Relaxed structures: Na2VS2F

Shear strain was applied to Na2VS2F between [010] and [100]. The strain is the decrease of the right angle between them, in hundredths of a radian. Indices refer to the conventional cell of the ordered crystal (C2/m). Only the atoms relaxed in the strained cells.

Na2VS2F (C2/m), +1.12% shear strain between [010] and [100], spin-polarized, relaxed in PBEsol:
{"group": "P-1", "cell": {"a": 3.387, "b": 3.396, "c": 9.319, "alpha": 90.0, "beta": 90.07, "gamma": 119.44}, "sites": [["F", "1b", 0, 0, 0.5], ["Na", "2i", 0.3335, 0.6686, 0.6406], ["S", "2i", 0.3318, 0.6645, 0.1482], ["V", "1a", 0, 0, 0]]}

Na2VS2F (C2/m), +1.12% shear strain between [010] and [100], spin-polarized, relaxed in HSE06:
{"group": "P-1", "cell": {"a": 3.507, "b": 3.512, "c": 9.216, "alpha": 90.0, "beta": 90.19, "gamma": 119.41}, "sites": [["F", "1b", 0, 0, 0.5], ["Na", "2i", 0.3334, 0.669, 0.64], ["S", "2i", 0.3308, 0.6643, 0.1487], ["V", "1a", 0, 0, 0]]}

Na2VS2F (C2/m), +1.12% shear strain between [010] and [100], spin-polarized, relaxed in HISS:
{"group": "P-1", "cell": {"a": 3.515, "b": 3.525, "c": 9.164, "alpha": 90.0, "beta": 90.16, "gamma": 119.45}, "sites": [["F", "1b", 0, 0, 0.5], ["Na", "2i", 0.3334, 0.6691, 0.6395], ["S", "2i", 0.3313, 0.6648, 0.1488], ["V", "1a", 0, 0, 0]]}

Na2VS2F (C2/m), +2.25% shear strain between [010] and [100], spin-polarized, relaxed in PBEsol:
{"group": "P-1", "cell": {"a": 3.371, "b": 3.396, "c": 9.319, "alpha": 90.0, "beta": 90.07, "gamma": 118.95}, "sites": [["F", "1b", 0, 0, 0.5], ["Na", "2i", 0.3337, 0.6706, 0.6406], ["S", "2i", 0.3319, 0.663, 0.1482], ["V", "1a", 0, 0, 0]]}

Na2VS2F (C2/m), +2.25% shear strain between [010] and [100], spin-polarized, relaxed in HSE06:
{"group": "P-1", "cell": {"a": 3.489, "b": 3.512, "c": 9.216, "alpha": 90.0, "beta": 90.19, "gamma": 118.92}, "sites": [["F", "1b", 0, 0, 0.5], ["Na", "2i", 0.3335, 0.6715, 0.64], ["S", "2i", 0.3309, 0.6632, 0.1487], ["V", "1a", 0, 0, 0]]}

Na2VS2F (C2/m), +2.25% shear strain between [010] and [100], spin-polarized, relaxed in HISS:
{"group": "P-1", "cell": {"a": 3.498, "b": 3.526, "c": 9.164, "alpha": 90.0, "beta": 90.16, "gamma": 118.96}, "sites": [["F", "1b", 0, 0, 0.5], ["Na", "2i", 0.3336, 0.6715, 0.6395], ["S", "2i", 0.3315, 0.6639, 0.1488], ["V", "1a", 0, 0, 0]]}

Na2VS2F (C2/m), +3.38% shear strain between [010] and [100], spin-polarized, relaxed in PBEsol:
{"group": "P-1", "cell": {"a": 3.354, "b": 3.396, "c": 9.319, "alpha": 90.0, "beta": 90.07, "gamma": 118.46}, "sites": [["F", "1b", 0, 0, 0.5], ["Na", "2i", 0.3339, 0.6727, 0.6407], ["S", "2i", 0.3319, 0.6616, 0.1482], ["V", "1a", 0, 0, 0]]}

Na2VS2F (C2/m), +3.38% shear strain between [010] and [100], spin-polarized, relaxed in HSE06:
{"group": "P-1", "cell": {"a": 3.472, "b": 3.513, "c": 9.216, "alpha": 90.01, "beta": 90.19, "gamma": 118.43}, "sites": [["F", "1b", 0, 0, 0.5], ["Na", "2i", 0.3339, 0.674, 0.6401], ["S", "2i", 0.331, 0.6622, 0.1487], ["V", "1a", 0, 0, 0]]}

Na2VS2F (C2/m), +3.38% shear strain between [010] and [100], spin-polarized, relaxed in HISS:
{"group": "P-1", "cell": {"a": 3.481, "b": 3.526, "c": 9.164, "alpha": 90.0, "beta": 90.16, "gamma": 118.47}, "sites": [["F", "1b", 0, 0, 0.5], ["Na", "2i", 0.3339, 0.6739, 0.6396], ["S", "2i", 0.3317, 0.6631, 0.1488], ["V", "1a", 0, 0, 0]]}
